Relaxed crystal structures

Hg2SbI (I-42d), relaxed in r2SCAN+rVV10:
{"group": "I-42d", "cell": {"a": 6.569, "c": 14.04}, "sites": [["Sb", "4a", 0, 0, 0], ["I", "4b", 0, 0, 0.5], ["Hg", "8d", 0.1876, 0.25, 0.125]]}

Hg2BiI (I-42d), relaxed in r2SCAN+rVV10:
{"group": "I-42d", "cell": {"a": 6.672, "c": 14.381}, "sites": [["Bi", "4a", 0, 0, 0], ["I", "4b", 0, 0, 0.5], ["Hg", "8d", 0.2031, 0.25, 0.125]]}

BaHg3Po4 (I-42m), relaxed in r2SCAN+rVV10:
{"group": "I-42m", "cell": {"a": 8.178, "c": 8.628}, "sites": [["Hg", "2a", 0, 0, 0], ["Ba", "2b", 0, 0, 0.5], ["Hg", "4d", 0, 0.5, 0.25], ["Po", "8i", 0.2119, 0.2119, 0.1805]]}
